Relaxed surfaces of LuAl7Si16O48 (P1)

Miller indices refer to the conventional cell with roughly a = 10.4 Å, b = 10.3 Å, c = 10.4 Å, alpha = 63.7°, beta = 60.1°, gamma = 84.9°. A slab's termination, or an adsorbate's site, needn't be the most stable one. Unless it was free, the lattice is the bulk crystal's, which may come from another functional.

A (010) slab (14 Al, 2 Lu, 96 O and 32 Si atoms), relaxed in r2SCAN+rVV10 with the first 56 atoms held:
144
Lattice="10.5362 0 0 -5.2166 9.1377 0 0 0 31.256" pbc="T T F"
O 8.758 2.279 12.137
O 0.861 6.847 12.15
O 3.399 2.585 12.235
O 0.313 4.115 12.154
O 5.569 4.137 12.154
O 6.067 6.792 12.156
O -2.457 8.47 12.176
O 3.015 8.668 12.15
Si 8.49 2.36 13.751
Si 3.179 2.473 13.833
Si 5.772 3.933 13.77
Si 0.472 3.989 13.783
Si 5.855 6.903 13.782
Si 0.586 6.98 13.759
Si -2.184 8.482 13.775
Si 3.175 8.507 13.765
O 7.03 2.968 14.079
O 4.41 7.534 14.132
O -0.849 7.64 14.11
O 3.236 0.894 14.234
O 1.741 3.09 14.223
O 8.62 0.863 14.357
O -0.884 3.311 14.362
O 4.44 3.288 14.447
O 5.996 5.409 14.391
O 0.644 5.482 14.374
O -3.509 7.826 14.433
O 1.799 7.88 14.351
O 6.66 0.585 16.809
O -1.258 5.249 16.837
O 1.342 0.643 16.92
O 2.895 2.797 16.909
O 4.032 5.197 16.92
O 0.338 7.333 16.879
O 5.604 7.334 16.93
O 8.172 2.798 17.008
O 5.535 3.023 17.083
O 0.282 3.071 17.196
O 2.985 7.617 17.184
O -2.279 7.675 17.153
Si 6.781 2.069 17.45
Si 1.552 2.129 17.536
Si 4.119 3.686 17.493
Si -1.147 3.772 17.492
Si -1.026 6.716 17.498
Si 4.25 6.679 17.531
Si 1.53 8.246 17.483
Si -3.74 8.272 17.504
O 6.824 1.809 19.043
O 1.833 1.942 19.134
O 3.924 3.765 19.124
O -1.32 4.008 19.089
O 4.448 6.504 19.148
O -0.808 6.58 19.119
O -3.96 8.33 19.121
O 1.263 8.306 19.106
O 4.647 3.739 7.641
O -3.17 8.206 7.616
O 8.71 1.348 7.713
O -0.58 3.681 7.723
O 0.923 5.857 7.73
O 6.191 5.855 7.682
O 2.023 8.271 7.734
O 3.459 1.337 7.816
O 0.807 1.442 7.856
O 6.1 1.515 8.002
O -1.704 6.059 7.99
O 3.565 6.132 7.958
Si 2.097 0.558 8.251
Si 7.405 0.626 8.345
Si -0.565 2.171 8.301
Si 4.703 2.265 8.308
Si -0.41 5.167 8.336
Si 4.844 5.21 8.303
Si -3.135 6.732 8.299
Si 2.127 6.766 8.323
O 2.136 0.311 9.848
O 7.689 0.443 9.946
O -0.743 2.256 9.934
O 4.542 2.506 9.904
O 5.058 5.077 9.927
O -3.403 6.801 9.92
O 1.905 6.827 9.938
O -0.22 4.997 9.956
O 7.736 4.158 10.396
O 2.465 4.278 10.384
O 0.026 8.72 10.378
O 5.022 8.681 10.422
Al 9.094 0.847 11.037
Al -1.115 3.702 11.041
Al 6.499 5.385 11.038
Al -3.851 8.187 11.025
Lu 3.751 0.88 11.065
Al 4.13 3.863 11.056
Al 1.19 5.427 11.052
Al 1.643 8.23 11.05
O 0.195 0.309 11.7
O 5.653 0.284 11.717
O -2.37 4.911 11.698
O 2.894 5.082 11.661
O -0.613 1.095 19.558
O 4.381 1.054 19.605
O 1.875 5.667 19.584
O 7.14 5.783 19.569
Al 1 0.595 20.234
Al 6.041 0.554 20.213
Al 3.234 2.351 20.226
Al 3.56 5.207 20.235
Al -1.732 5.367 20.244
Al 0.635 6.888 20.227
Al 5.863 6.931 20.239
Lu 8.431 2.385 20.26
O -2.966 6.591 20.844
O -0.199 1.794 20.899
O 4.873 1.818 20.884
O 2.306 6.42 20.885
O 2.366 1.033 21.339
O 2.901 3.783 21.324
O -0.293 5.641 21.346
O 4.995 5.62 21.348
O 0.204 8.296 21.343
O 5.528 8.354 21.334
O 7.428 0.842 21.371
O 8.075 4.093 21.427
Si 2.638 3.869 22.939
Si 5.25 8.497 22.94
Si 2.521 0.876 22.955
Si 7.693 0.857 22.971
Si 7.861 3.988 23.024
Si -0.088 5.437 22.964
Si 5.152 5.504 22.98
Si -0.011 8.411 22.968
O 9.055 0.059 23.304
O 1.202 4.52 23.267
O -1.44 9.072 23.324
O 7.855 2.411 23.432
O 6.458 4.666 23.437
O 1.156 0.231 23.545
O 2.72 2.371 23.549
O 6.39 0.168 23.634
O 3.824 4.779 23.556
O 0.09 6.92 23.585
O 5.26 7.005 23.569
O -1.389 4.747 23.654
